Relaxed crystal structures

TaIrTe4 (Pmn21), relaxed in optB88-vdW:
{"group": "Pmn2_1", "cell": {"a": 3.839, "b": 12.629, "c": 13.47}, "sites": [["Ir", "2a", 0, 0.0347, 0], ["Ir", "2a", 0, 0.255, 0.4923], ["Ta", "2a", 0, 0.554, 0.0043], ["Ta", "2a", 0, 0.7709, 0.4915], ["Te", "2a", 0, 0.0649, 0.3962], ["Te", "2a", 0, 0.1776, 0.8492], ["Te", "2a", 0, 0.3482, 0.1063], ["Te", "2a", 0, 0.3951, 0.6467], ["Te", "2a", 0, 0.5656, 0.3918], ["Te", "2a", 0, 0.6928, 0.8545], ["Te", "2a", 0, 0.8447, 0.0955], ["Te", "2a", 0, 0.914, 0.6377]]}

HfIrTe4 (Pmn21), relaxed in r2SCAN+D4:
{"group": "Pmn2_1", "cell": {"a": 3.902, "b": 12.752, "c": 13.507}, "sites": [["Ir", "2a", 0, 0.0407, 0], ["Ir", "2a", 0, 0.2371, 0.4917], ["Hf", "2a", 0, 0.549, -0.0028], ["Hf", "2a", 0, 0.7463, 0.4945], ["Te", "2a", 0, 0.052, 0.399], ["Te", "2a", 0, 0.1879, 0.8557], ["Te", "2a", 0, 0.3558, 0.1213], ["Te", "2a", 0, 0.3846, 0.6351], ["Te", "2a", 0, 0.5527, 0.3728], ["Te", "2a", 0, 0.7106, 0.8622], ["Te", "2a", 0, 0.8557, 0.0927], ["Te", "2a", 0, 0.9076, 0.6305]]}

PtHfTe4 (Pmn21), relaxed in r2SCAN+D4:
{"group": "Pmn2_1", "cell": {"a": 3.992, "b": 13.44, "c": 13.315}, "sites": [["Pt", "2a", 0, 0.0372, -0.0002], ["Pt", "2a", 0, 0.2138, 0.5], ["Hf", "2a", 0, 0.5381, 0.0053], ["Hf", "2a", 0, 0.7215, 0.4949], ["Te", "2a", 0, 0.0459, 0.395], ["Te", "2a", 0, 0.1948, 0.8646], ["Te", "2a", 0, 0.3607, 0.1286], ["Te", "2a", 0, 0.3724, 0.6323], ["Te", "2a", 0, 0.5424, 0.3733], ["Te", "2a", 0, 0.714, 0.8819], ["Te", "2a", 0, 0.8692, 0.1048], ["Te", "2a", 0, 0.8938, 0.6207]]}

Ta2NbTe6 (Cm), relaxed in r2SCAN+D4:
{"group": "Cm", "cell": {"a": 14.953, "b": 3.67, "c": 9.511, "beta": 111.43}, "sites": [["Ta", "2a", 0, 0, 0], ["Ta", "2a", 0.3601, 0, 0.7078], ["Nb", "2a", 0.6373, 0, 0.2872], ["Te", "2a", 0.0046, 0, 0.3037], ["Te", "2a", 0.9924, 0, 0.6926], ["Te", "2a", 0.2941, 0, 0.3797], ["Te", "2a", 0.705, 0, 0.6175], ["Te", "2a", 0.3527, 0, 0.9837], ["Te", "2a", 0.6457, 0, 0.0114]]}
